Relaxed structures from a DFT study of the reaction Ca-O + H2O → Ca-OH + H-O of one molecule with one Ca-O bond in amorphous CaMgSi2O6

They can include metastable forms, forms that only their symmetry keeps from distorting, and reference structures, such as a clean host or a free molecule. Many lattices were held, and may come from another functional. Learned potentials proposed many of the starting structures, and made any amorphous part.

A cell of the film after the reaction (11 Ca, 2 H, 11 Mg, 67 O and 22 Si atoms), relaxed in r2SCAN+rVV10:
113
Lattice="11.6196 -0.3585 -0.2594 -0.3562 11.3331 -0.1725 -0.2551 -0.1723 10.9692" pbc="T T T"
Si 3.134 5.14 -0.063
O 8.577 7.424 -0.071
Mg 3.943 7.849 -0.071
O 10.802 9.059 -0.073
Si 7.519 10.599 0.087
O 11.049 6.503 0.232
O 2.258 6.414 0.324
Ca 4.279 0.233 0.365
Si 10.1 7.783 0.584
O 2.815 9.386 0.62
O 6.459 -0.156 0.686
Ca 10.764 -0.274 0.838
Si 1.626 2.616 0.801
O 4.314 5.074 1.04
O 8.934 4.802 1.248
O 2.535 1.459 1.386
O 8.355 10.072 1.35
O 8.052 2.293 1.63
Mg 0.848 6.431 1.684
O 0.931 3.71 1.796
O 6.445 4.188 2.118
O 4.148 7.964 2.148
Si 8.054 3.837 2.195
O 9.816 7.734 2.185
Si 2.734 8.893 2.174
Mg 6.925 0.824 2.351
Si 4.969 4.637 2.435
O 5.036 1.048 2.643
O 1.517 7.949 2.662
Mg 8.186 8.702 2.652
O 6.694 7.624 2.836
Mg 9.553 5.881 2.901
Mg 2.23 0.447 3.034
O 0.295 0.582 3.003
O 4.069 3.494 3.116
O -0.152 5.592 3.222
O 2.833 10.129 3.204
Si 0.332 4.051 3.276
Si 5.213 7.418 3.274
O 10.92 2.558 3.48
O 4.905 5.826 3.561
O 8.537 4.273 3.689
Si 4.547 2.082 3.768
O 6.727 11.003 3.759
Si 11.161 0.992 3.959
O 9.649 0.418 4.073
O 1.607 4.03 4.291
O 3.248 1.357 4.45
O 8.564 9.319 4.505
Ca 4.516 10.685 4.633
Si 8.091 10.923 4.604
Ca 0.517 7.754 4.702
O 4.733 8.18 4.659
O 9.754 6.867 4.803
O 5.657 2.369 4.903
Si 9.532 8.336 5.455
O 0.425 1.281 5.564
O 10.952 9.043 5.611
Si 1.583 4.772 5.739
Ca 5.541 4.572 5.836
Ca 9.01 4.75 5.807
Mg 2.204 2 5.913
O 1.84 6.335 5.869
O 7.208 6.154 6.084
O 8.178 0.146 6.246
Mg 6.715 1.485 6.349
O 0.054 4.464 6.332
Si 4.607 7.89 6.276
O 2.629 3.871 6.601
O 3.356 8.882 6.65
O 7.461 3.353 6.792
O 4.437 6.4 6.821
O 5.207 0.31 6.947
O 8.618 8.334 6.855
O 6.024 8.489 6.863
Si 7.256 7.413 7.035
Ca 0.146 11.089 7.155
O 2.686 0.917 7.487
O 9.972 4.196 7.911
Mg 2.754 6.118 7.865
O 5.298 3.77 8.018
Si -0.016 4.46 7.976
Si 4.135 0.43 8.156
H 9.688 7.513 8.152
Si 2.711 9.099 8.18
O 1.154 9.396 8.175
Si 6.811 3.194 8.29
Ca 8.398 -0.358 8.361
O 10.611 0.307 8.516
H 9.669 3.409 8.508
O 10.154 6.768 8.545
O 0.36 2.952 8.568
O 0.975 5.532 8.598
O 7.165 6.895 8.603
O 7.142 1.648 8.665
Ca 3.146 3.041 8.659
O 3.604 10.314 8.794
O 2.959 7.747 9.024
Si 10.967 1.674 9.261
Mg 5.594 5.35 9.341
O 4.334 1.381 9.453
O 3.627 5.167 9.492
O 7.236 4.082 9.605
O 9.74 2.616 9.732
Ca 0.44 7.739 9.718
O 7.071 9.295 9.833
Ca 9.228 5.167 10.011
Si 7.006 7.676 10.055
Mg 7.992 2.101 10.541
O 5.589 7.088 10.529
O 8.599 0.196 10.56
O 2.192 3.474 10.782
O 0.207 1.681 10.895

A cell of the film with the gas or its products, at a minimum along the reaction's path (11 Ca, 2 H, 11 Mg, 67 O and 22 Si atoms), relaxed in r2SCAN+rVV10:
113
Lattice="11.6196 -0.3585 -0.2594 -0.3562 11.3331 -0.1725 -0.2551 -0.1723 10.9692" pbc="T T T"
O 8.649 7.312 -0.208
Si 3.2 5.124 -0.059
Mg 4.064 7.853 -0.052
O 10.832 8.996 -0.138
O 11.086 6.453 0.086
Si 7.484 10.438 0.106
O 6.068 2.216 0.158
Ca 4.296 0.215 0.41
O 2.317 6.38 0.368
Si 10.116 7.71 0.515
H 5.916 3.059 0.617
O 2.751 9.294 0.568
O 6.035 10.824 0.639
Ca 10.733 -0.278 0.753
Si 1.627 2.61 0.789
O 4.427 5.029 0.999
O 8.439 9.91 1.283
O 2.495 1.406 1.358
O 8.905 4.715 1.396
Mg 0.816 6.324 1.652
O 0.993 3.71 1.83
O 8.137 2.18 1.86
O 9.831 7.624 2.112
O 4.157 7.956 2.131
Si 2.701 8.83 2.138
O 6.444 4.051 2.212
Mg 6.868 0.743 2.326
Si 8.08 3.725 2.369
Si 4.975 4.597 2.447
O 1.493 7.872 2.606
O 4.985 0.967 2.692
Mg 8.232 8.634 2.667
O 6.706 7.581 2.813
Mg 2.172 0.411 3.024
O 0.233 0.507 2.973
Mg 9.535 5.835 2.982
O 4.017 3.461 3.065
O -0.172 5.54 3.212
O 2.778 10.081 3.152
Si 0.301 3.998 3.287
Si 5.224 7.397 3.258
O 10.877 2.49 3.411
O 4.901 5.803 3.544
O 6.707 10.893 3.715
Si 4.493 2.061 3.765
O 8.516 4.249 3.838
Si 11.106 0.932 3.928
O 9.604 0.358 4.083
O 3.179 1.355 4.434
O 1.489 3.949 4.404
O 8.567 9.267 4.536
O 4.736 8.147 4.646
Ca 4.501 10.662 4.56
Si 8.046 10.863 4.602
Ca 0.539 7.768 4.666
O 9.823 6.873 4.79
O 5.612 2.374 4.883
O 0.372 1.249 5.536
Si 9.585 8.323 5.477
O 10.993 9.057 5.619
Ca 5.626 4.575 5.778
Si 1.464 4.799 5.805
O 1.848 6.344 5.823
Mg 2.113 2.061 5.858
Ca 9.061 4.766 5.933
O 7.231 6.192 5.987
O 8.088 0.099 6.23
Si 4.664 7.89 6.274
Mg 6.672 1.495 6.35
O -0.057 4.616 6.439
O 2.509 3.903 6.66
O 3.396 8.866 6.654
O 7.477 3.368 6.774
O 6.092 8.511 6.808
O 5.12 0.332 6.869
O 4.5 6.409 6.864
O 8.73 8.249 6.9
Si 7.314 7.414 6.983
Ca 0.102 11.128 7.199
O 2.601 0.962 7.462
Mg 2.765 6.175 7.835
O 5.264 3.732 7.923
Si 4.062 0.461 8.074
Si -0.173 4.847 8.103
O 9.957 4.988 8.07
Si 2.748 9.113 8.172
O 1.18 9.388 8.2
Si 6.8 3.212 8.26
Ca 8.389 -0.259 8.375
O 10.561 0.531 8.488
O 7.157 6.842 8.519
O 7.079 1.648 8.601
Ca 3.047 3.086 8.621
O 0.976 5.856 8.586
O 0.143 3.332 8.735
O 3.591 10.372 8.759
Mg 5.556 5.403 9.142
O 3.05 7.794 9.052
Si 10.829 1.893 9.314
O 4.258 1.416 9.379
O 3.616 5.167 9.462
O 7.126 4.14 9.56
O 7.111 9.21 9.782
Ca 0.713 7.852 9.934
O 9.58 2.627 9.979
Si 7.05 7.592 9.981
Ca 9.163 4.86 10.192
H 5.24 1.938 10.272
O 5.637 7.031 10.488
O 8.442 0.145 10.606
Mg 7.823 2.02 10.652
O 2.253 3.46 10.808
O 0.191 1.763 10.856

A cell of the film with the gas or its products, at a minimum along the reaction's path (11 Ca, 2 H, 11 Mg, 67 O and 22 Si atoms), relaxed in r2SCAN+rVV10:
113
Lattice="11.6196 -0.3585 -0.2594 -0.3562 11.3331 -0.1725 -0.2551 -0.1723 10.9692" pbc="T T T"
O 8.714 7.291 -0.276
Si 3.275 5.196 -0.08
Mg 4.164 7.971 -0.061
O 10.874 9.01 -0.125
O 11.135 6.464 0.097
Si 7.444 10.357 0.067
Ca 4.442 0.201 0.203
O 6.087 1.925 0.385
O 2.405 6.432 0.401
Si 10.146 7.718 0.507
O 2.773 9.363 0.569
O 5.97 10.549 0.643
Si 1.562 2.8 0.746
Ca 10.644 -0.282 0.762
O 4.549 4.99 0.908
O 8.448 9.809 1.193
O 2.612 1.706 1.439
O 8.956 4.726 1.434
Mg 0.865 6.344 1.659
H 3.342 2.275 1.837
O 0.961 3.866 1.806
O 8.229 2.183 1.921
Mg 6.756 0.856 2.098
O 9.824 7.633 2.097
O 4.18 7.986 2.097
Si 2.724 8.857 2.128
Si 8.174 3.717 2.432
O 6.558 4.106 2.414
Si 5.061 4.55 2.371
O 1.511 7.904 2.592
Mg 8.181 8.606 2.629
O 4.93 0.874 2.794
O 6.701 7.482 2.809
O 0.32 0.595 2.88
O 4.075 3.343 2.865
Mg 9.553 5.872 3.006
Mg 2.222 0.394 3.099
Si 5.203 7.336 3.22
O 2.791 10.07 3.192
Si 0.298 4.082 3.314
O -0.145 5.626 3.258
O 10.924 2.523 3.38
O 4.793 5.752 3.462
O 6.769 10.966 3.56
Si 4.521 2.052 3.815
Si 11.16 0.958 3.864
O 8.688 4.232 3.883
O 9.686 0.326 3.979
O 3.143 1.464 4.439
O 1.511 4.009 4.399
O 8.544 9.285 4.476
Ca 4.635 10.596 4.471
Si 8.073 10.908 4.491
O 4.741 8.115 4.602
Ca 0.542 7.809 4.658
O 9.833 6.913 4.792
O 5.614 2.462 4.901
Si 9.563 8.372 5.443
O 0.394 1.25 5.488
O 10.968 9.116 5.584
Ca 5.663 4.622 5.799
Si 1.474 4.836 5.822
O 1.818 6.386 5.85
Mg 2.089 2.107 5.879
O 7.248 6.231 5.925
Ca 9.098 4.817 5.964
O 8.115 0.129 6.133
Si 4.646 7.877 6.23
Mg 6.701 1.517 6.328
O -0.035 4.601 6.47
O 3.377 8.849 6.61
O 2.526 3.935 6.664
O 5.115 0.337 6.769
O 7.519 3.406 6.781
O 4.474 6.395 6.787
O 6.061 8.508 6.788
Si 7.303 7.43 6.948
O 8.701 8.3 6.867
Ca 0.11 11.133 7.179
O 2.591 0.964 7.417
Mg 2.797 6.189 7.841
Si 4.07 0.474 7.991
O 5.324 3.78 7.952
Si -0.146 4.834 8.136
O 9.988 4.978 8.114
Si 2.759 9.116 8.132
O 1.19 9.389 8.181
Ca 8.369 -0.25 8.341
Si 6.842 3.198 8.259
O 10.575 0.489 8.537
O 7.076 1.616 8.512
O 7.173 6.802 8.47
Ca 3.149 3.119 8.608
O 1.016 5.827 8.624
O 3.62 10.379 8.685
O 0.133 3.306 8.767
O 3.084 7.826 9.049
O 4.289 1.418 9.288
Si 10.826 1.862 9.339
Mg 5.628 5.32 9.294
O 3.663 5.212 9.433
O 7.185 4.035 9.623
O 7.152 9.182 9.69
Si 7.108 7.57 9.924
Ca 0.755 7.877 9.953
O 9.594 2.557 10.062
Ca 9.217 4.821 10.245
H 5.412 1.854 10.475
O 5.706 7.027 10.489
O 8.328 0.137 10.618
Mg 7.74 2.052 10.744
O 2.238 3.565 10.772
O 0.255 1.746 10.885

A cell of the film after the reaction (11 Ca, 2 H, 11 Mg, 67 O and 22 Si atoms), relaxed in r2SCAN+rVV10:
113
Lattice="11.6196 -0.3585 -0.2594 -0.3562 11.3331 -0.1725 -0.2551 -0.1723 10.9692" pbc="T T T"
O 8.701 7.279 -0.265
Si 3.263 5.187 -0.097
Mg 4.147 7.97 -0.07
O 10.863 9 -0.126
Ca 4.515 0.311 0.07
O 11.126 6.452 0.09
Si 7.452 10.358 0.06
O 6.107 1.887 0.448
O 2.403 6.422 0.401
H 5.821 2.805 0.53
Si 10.14 7.705 0.507
O 2.738 9.323 0.556
O 5.985 10.608 0.623
Si 1.551 2.801 0.735
Ca 10.651 -0.289 0.765
O 4.53 4.944 0.899
O 8.444 9.812 1.195
O 2.621 1.724 1.424
O 8.975 4.724 1.438
Mg 0.855 6.327 1.653
O 0.955 3.867 1.8
O 8.268 2.168 1.929
H 3.326 2.305 1.854
Mg 6.782 0.844 2.147
O 9.825 7.628 2.099
O 4.181 7.981 2.095
Si 2.711 8.84 2.118
O 6.548 4.072 2.307
Si 8.181 3.705 2.414
Si 5.057 4.553 2.373
O 1.513 7.874 2.598
Mg 8.19 8.609 2.632
O 4.941 0.865 2.825
O 6.709 7.486 2.793
O 0.343 0.609 2.866
O 4.082 3.34 2.87
Mg 9.54 5.871 3.013
Mg 2.252 0.395 3.058
Si 5.214 7.341 3.212
O 2.778 10.055 3.179
Si 0.285 4.077 3.308
O -0.159 5.619 3.26
O 10.907 2.52 3.373
O 4.823 5.75 3.461
O 6.777 10.941 3.571
Si 11.16 0.953 3.847
Si 4.52 2.048 3.83
O 9.695 0.291 3.935
O 8.627 4.243 3.88
O 3.127 1.474 4.426
O 1.498 4.002 4.393
Ca 4.631 10.569 4.446
O 8.547 9.269 4.486
Si 8.091 10.894 4.487
O 4.755 8.101 4.603
Ca 0.542 7.8 4.657
O 9.829 6.897 4.802
O 5.618 2.481 4.901
O 0.365 1.251 5.484
Si 9.564 8.355 5.455
O 10.969 9.097 5.592
Ca 5.674 4.619 5.801
Si 1.464 4.828 5.817
O 1.821 6.376 5.847
Mg 2.064 2.102 5.859
O 7.253 6.229 5.933
Ca 9.093 4.799 5.964
O 8.152 0.139 6.122
Si 4.648 7.867 6.231
Mg 6.714 1.507 6.311
O -0.046 4.605 6.466
O 3.367 8.828 6.593
O 5.121 0.318 6.707
O 2.511 3.921 6.655
O 7.517 3.397 6.793
O 4.481 6.387 6.797
O 6.06 8.502 6.797
O 8.7 8.296 6.88
Si 7.302 7.425 6.958
Ca 0.114 11.125 7.166
O 2.579 0.924 7.354
Mg 2.785 6.189 7.833
Si 4.067 0.466 7.925
O 5.318 3.784 7.931
Si -0.153 4.833 8.135
O 9.98 4.976 8.114
Si 2.758 9.112 8.119
O 1.191 9.386 8.18
Ca 8.386 -0.282 8.318
Si 6.818 3.173 8.262
O 10.581 0.479 8.524
O 7.089 1.593 8.503
O 7.164 6.789 8.479
Ca 3.151 3.11 8.591
O 1.01 5.825 8.622
O 3.634 10.376 8.639
O 0.126 3.302 8.758
O 3.087 7.823 9.038
O 4.303 1.427 9.191
Mg 5.618 5.339 9.238
Si 10.82 1.854 9.324
O 3.659 5.207 9.423
O 7.145 4 9.642
O 7.141 9.168 9.696
Si 7.096 7.559 9.937
O 9.581 2.548 10.036
Ca 0.758 7.891 9.964
Ca 9.195 4.805 10.24
O 5.691 7.016 10.491
O 8.354 0.116 10.589
Mg 7.725 1.996 10.657
O 2.219 3.562 10.749
O 0.243 1.744 10.881

A cell of the film after the gas was taken out (11 Ca, 11 Mg, 66 O and 22 Si atoms), relaxed in r2SCAN+rVV10:
110
Lattice="11.6196 -0.3585 -0.2594 -0.3562 11.3331 -0.1725 -0.2551 -0.1723 10.9692" pbc="T T T"
O 8.642 7.334 -0.192
Si 3.173 5.129 -0.057
Mg 4.037 7.836 -0.066
O 10.829 8.989 -0.14
O 11.079 6.447 0.079
Si 7.516 10.51 0.089
Ca 4.275 0.247 0.337
O 2.29 6.391 0.355
Si 10.119 7.703 0.515
O 2.733 9.295 0.548
O 6.096 11.088 0.528
Ca 10.78 -0.301 0.765
Si 1.62 2.606 0.782
O 4.398 5.058 1.001
O 8.378 9.958 1.324
O 2.488 1.407 1.357
O 8.879 4.768 1.373
O 8.006 2.24 1.692
Mg 0.809 6.332 1.655
O 0.974 3.696 1.823
O 9.843 7.629 2.115
O 4.157 7.982 2.105
Si 2.696 8.844 2.123
Si 8.03 3.765 2.309
O 6.424 4.125 2.269
Mg 6.885 0.761 2.364
Si 4.945 4.623 2.448
O 4.998 1.045 2.613
O 1.491 7.884 2.603
Mg 8.232 8.618 2.659
O 6.697 7.581 2.806
Mg 2.187 0.418 3.017
O 0.248 0.485 2.985
Mg 9.537 5.818 2.981
O 3.991 3.49 3.084
O 2.791 10.094 3.137
O -0.17 5.529 3.211
Si 5.21 7.416 3.244
Si 0.298 3.983 3.286
O 10.874 2.469 3.402
O 4.844 5.838 3.54
Si 4.502 2.082 3.737
O 8.548 4.177 3.794
O 6.681 10.932 3.757
Si 11.114 0.917 3.931
O 9.602 0.348 4.067
O 3.211 1.343 4.428
O 1.486 3.922 4.403
O 8.543 9.257 4.536
O 4.742 8.193 4.625
Ca 4.453 10.674 4.621
Si 8.045 10.858 4.607
Ca 0.515 7.754 4.658
O 9.79 6.854 4.78
O 5.622 2.378 4.863
O 0.387 1.243 5.534
Si 9.558 8.301 5.478
O 10.964 9.04 5.622
Ca 5.572 4.56 5.832
Si 1.471 4.787 5.797
O 1.826 6.338 5.797
Mg 2.14 2.055 5.865
Ca 9.037 4.689 5.921
O 7.227 6.122 6.034
O 8.118 0.106 6.236
Si 4.654 7.891 6.245
Mg 6.683 1.483 6.302
O -0.051 4.595 6.427
O 3.41 8.897 6.636
O 2.531 3.91 6.662
O 7.463 3.292 6.845
O 4.451 6.404 6.781
O 6.088 8.464 6.813
O 5.15 0.359 6.908
O 8.708 8.213 6.903
Si 7.3 7.362 7.009
Ca 0.122 11.121 7.185
O 2.637 0.965 7.473
Mg 2.776 6.157 7.829
O 5.273 3.736 7.991
O 9.954 4.965 8.046
Si 4.098 0.483 8.132
Si -0.166 4.843 8.086
Si 2.764 9.12 8.162
O 1.195 9.393 8.19
Si 6.773 3.135 8.33
Ca 8.424 -0.283 8.363
O 10.583 0.549 8.44
O 0.967 5.874 8.565
O 7.151 6.823 8.561
O 7.091 1.592 8.722
Ca 3.086 3.065 8.651
O 0.184 3.336 8.72
O 3.612 10.363 8.771
O 3.06 7.789 9.028
Si 10.865 1.894 9.287
Mg 5.577 5.305 9.338
O 4.29 1.414 9.445
O 3.608 5.177 9.473
O 7.117 4.013 9.678
O 7.078 9.231 9.814
Ca 0.713 7.851 9.914
O 9.64 2.658 9.959
Si 7.035 7.61 10.006
Ca 9.159 4.872 10.168
O 5.636 7.029 10.533
O 8.582 0.131 10.581
Mg 7.915 2.017 10.604
O 0.207 1.739 10.834
O 2.233 3.469 10.808

A cell of the film after the reaction (11 Ca, 2 H, 11 Mg, 67 O and 22 Si atoms), relaxed in r2SCAN+rVV10:
113
Lattice="10.9165 -0.1221 -0.0619 -0.1246 11.3665 -0.1936 -0.0607 -0.1931 11.0046" pbc="T T T"
O 2.217 9.725 0.003
Mg 10.301 2.617 0.134
O 8.145 8.549 0.187
Mg 2.441 7.79 0.3
O 9.051 5.913 0.397
Ca 9.842 10.363 0.473
O 9.155 1.182 0.757
O 3.7 0.584 0.853
Si 7.57 1.172 0.986
O 4.616 3.747 0.992
Ca 2.556 2.717 1.141
Si 8.464 7.231 1.076
Ca 5.816 8.56 1.145
O 7.025 2.683 1.162
Si 2.554 10.785 1.163
O 4.115 6.945 1.414
Ca 0.095 5.819 1.668
O 1.256 0.074 1.948
O 0.061 3.53 1.888
O 7.15 6.982 1.943
Si 5.806 3.392 1.96
O 1.7 7.279 2.041
O 9.747 7.571 2.109
O 7.127 0.173 2.166
O 3.205 10.024 2.442
Si 3.085 6.667 2.663
O 6.55 4.572 2.826
O 9.705 10.095 2.863
Ca 5.089 -0.021 3.078
O 5.266 2.338 3.115
O 2.906 5.184 3.219
O 2.23 2.083 3.318
Si 10.447 2.983 3.298
O 8.822 3.237 3.376
Si 9.884 8.599 3.369
O 5.863 8.911 3.363
Si 1.23 0.821 3.45
O 10.608 1.344 3.527
Mg 7.05 7.068 3.837
O 3.431 7.786 3.888
Mg 1.962 9.262 3.909
Si 7.66 4.213 3.98
Ca 8.508 0.425 4.098
O 0.257 8.292 4.301
Mg 2.509 3.707 4.414
O 8.594 8.227 4.352
Si 4.773 8.52 4.466
O 1.468 11.191 4.455
O 0.253 3.852 4.564
O 8.12 5.569 4.696
Si 5.536 2.377 4.763
O 6.015 0.847 5.013
O 6.843 3.299 5.025
O 5.5 7.221 5.245
O 4.209 2.95 5.422
O 4.574 9.791 5.418
O 8.05 10.334 5.807
Si 8.61 8.824 5.884
O 2 8.954 5.914
O 0.882 6.464 6.039
Mg 6.123 10.812 6.127
O 8.934 1.733 6.17
Si 0.683 8.128 6.204
O 2.054 4.041 6.335
O 10.171 8.931 6.388
Mg -0.034 3.48 6.487
Ca 2.792 10.863 6.462
Mg 8.299 5.861 6.696
O 3.506 6.203 6.722
Si 5.062 6.639 6.717
Si 2.004 5.578 6.839
O 7.815 7.786 6.779
O 6.172 5.453 6.952
Ca 10.061 -0.024 7.334
Mg 3.553 2.942 7.291
Si 8.307 2.613 7.365
O 9.06 4.083 7.377
O 4.269 1.076 7.532
H 5.22 1.261 7.471
O 6.697 2.934 7.57
O 0.291 2.122 7.826
O 5.284 7.775 7.848
O 0.871 7.996 7.98
O 6.51 -0.091 8.151
Si 6.074 4.313 8.194
O 1.406 5.264 8.313
O 1.375 -0.042 8.429
O 4.53 4.13 8.528
O 3.429 9.661 8.469
O 9.424 6.673 8.63
O 8.529 1.695 8.753
Si 1.194 1.482 8.996
O 2.642 2.33 9.038
Si 4.341 8.453 9.045
Ca 7.575 8.494 9.004
O 8.688 10.534 9.018
Si 10.745 7.458 9.131
Mg 1.531 9.621 9.132
Si 7.692 0.314 9.154
O 6.907 4.948 9.405
H 2.586 3.145 9.601
Mg 8.856 5.027 9.607
Ca 4.65 0.069 9.706
Si 1.001 5.021 9.842
O 3.538 7.258 9.757
O 10.652 8.854 9.892
O 10.56 4.055 10.008
O 5.463 9.132 10.012
O 0.689 6.605 10.318
O 6.837 0.514 10.549
O 0.766 1.493 10.538
Ca 4.435 5.253 10.598
O 2.202 4.452 10.738

A cell of the film after the gas was taken out (11 Ca, 11 Mg, 66 O and 22 Si atoms), relaxed in r2SCAN+rVV10:
110
Lattice="10.9165 -0.1221 -0.0619 -0.1246 11.3665 -0.1936 -0.0607 -0.1931 11.0046" pbc="T T T"
Mg 10.423 2.581 0.041
O 2.156 9.841 -0.034
Mg 2.406 7.897 0.226
O 8.131 8.426 0.237
O 9.059 5.826 0.409
Ca 9.682 10.27 0.46
O 9.148 1.207 0.612
O 3.725 0.627 0.907
Si 7.568 1.137 0.915
Ca 2.558 2.755 1.061
O 4.597 3.724 1.066
Si 8.452 7.103 1.135
Ca 5.864 8.523 1.136
Si 2.509 10.861 1.161
O 6.933 2.532 1.412
O 4.051 7.038 1.416
Ca 0.224 5.808 1.55
O 10.766 3.442 1.844
O 1.238 0.236 1.903
O 7.23 -0.053 1.955
O 7.13 6.891 2.005
O 1.622 7.546 1.97
Si 5.699 3.312 2.114
O 9.73 7.415 2.184
O 3.139 10.094 2.444
Si 2.953 6.855 2.614
O 9.763 9.986 2.796
Ca 5.15 -0.074 2.917
O 6.411 4.517 2.957
O 2.578 5.364 3.056
O 2.097 2.277 3.288
O 5.058 2.309 3.288
Si 10.257 3.007 3.316
O 5.816 8.936 3.342
Si 1.187 0.952 3.42
Si 9.91 8.509 3.374
O 10.519 1.375 3.517
O 8.641 3.174 3.538
Mg 7.028 7.057 3.898
O 3.368 7.859 3.908
Mg 1.916 9.4 3.932
Ca 8.524 0.262 3.981
Si 7.48 4.157 4.141
Mg 2.061 3.971 4.237
O 0.283 8.286 4.341
O 8.599 8.219 4.368
Si 4.727 8.591 4.466
O 1.571 -0.047 4.606
O 0.082 3.889 4.597
O 6.36 0.688 4.759
O 7.98 5.514 4.828
Si 5.531 2.081 4.883
O 6.577 3.29 5.178
O 5.469 7.316 5.277
O 4.542 9.887 5.395
O 8.089 10.347 5.823
O 4.308 1.911 5.887
Si 8.623 8.825 5.904
O 1.956 9.134 5.949
O 0.988 6.509 6.026
O 2.44 4.212 6.115
Mg 6.164 10.82 6.069
O 8.953 1.911 6.2
Si 0.715 8.175 6.201
Mg 10.611 3.253 6.403
O 10.167 8.906 6.413
Ca 2.785 11.089 6.447
Si 2.119 5.633 6.821
Mg 8.274 5.904 6.79
Si 5.087 6.797 6.789
O 7.777 7.812 6.778
O 3.527 6.443 6.876
O 6.118 5.55 7.051
Mg 3.509 2.991 7.306
Ca 9.968 0.027 7.382
Si 8.222 2.673 7.425
O 8.995 4.129 7.503
O 0.563 2.189 7.674
O 6.652 3.023 7.702
O 5.353 7.963 7.884
O 0.873 7.979 7.97
O 6.259 0.115 8.061
O 0.925 11.202 8.199
Si 6.004 4.4 8.287
O 1.524 5.115 8.254
O 3.027 1.496 8.488
O 3.416 9.783 8.474
O 4.459 4.152 8.588
O 9.379 6.661 8.585
O 8.498 1.628 8.694
Si 1.415 1.387 8.8
O 8.409 10.48 8.94
Ca 7.539 8.4 9.041
Si 7.498 0.336 9.066
Si 10.701 7.455 9.08
Si 4.351 8.596 9.07
Mg 1.484 9.618 9.08
O 6.838 5.055 9.49
Mg 8.841 5.006 9.605
Ca 4.549 0.188 9.779
Si 1.026 4.997 9.789
O 3.57 7.364 9.75
O 10.571 4.046 9.935
O 10.557 8.841 9.852
O 5.45 9.264 10.07
O 0.67 6.601 10.203
O 1.074 1.72 10.349
O 6.738 0.678 10.48
Ca 4.337 5.266 10.68
O 2.117 4.614 10.896
